Relaxed structures: CdI2 on BiTeI

In the stack, the two sheets are strained by up to about 3% to share a cell.

The stack (Bi7Cd7I21Te7), relaxed in r2SCAN+rVV10:
42
Lattice="11.3879 0 0 -5.6939 9.8622 0 0 0 25.0453" pbc="T T F"
Te 2.44 0.47 6.977
Te 9.76 1.879 6.977
Te 5.694 3.287 6.979
Te 1.626 4.696 6.977
Te -2.44 6.107 6.977
Te 4.881 7.513 6.977
Te 0.815 8.923 6.977
Bi 0 0 8.708
Bi 7.321 1.409 8.71
Bi 3.255 2.818 8.711
Bi -0.812 4.225 8.712
Bi 6.507 5.635 8.709
Bi 2.44 7.047 8.712
Bi -1.629 8.453 8.711
I 4.878 0.945 10.819
I 0.803 2.351 10.806
I 8.136 3.756 10.822
I 4.071 5.163 10.818
I 0.002 6.576 10.823
I -4.059 7.988 10.792
I 3.251 9.382 10.806
I 9.261 0.65 14.618
I 1.948 2.046 14.618
I 6.002 3.457 14.601
I -1.316 4.864 14.602
I 2.745 6.281 14.606
I 6.81 7.679 14.632
I -0.503 9.087 14.606
Cd 0.307 0.171 16.319
Cd 4.378 1.579 16.316
Cd 8.444 2.988 16.317
Cd 1.121 4.398 16.317
Cd 5.19 5.803 16.318
Cd -2.127 7.215 16.318
Cd 1.936 8.622 16.319
I 6.817 1.109 18.025
I -0.502 2.519 18.027
I 3.564 3.929 18.026
I 7.632 5.335 18.026
I 0.31 6.744 18.027
I 4.376 8.154 18.027
I -2.943 9.562 18.027
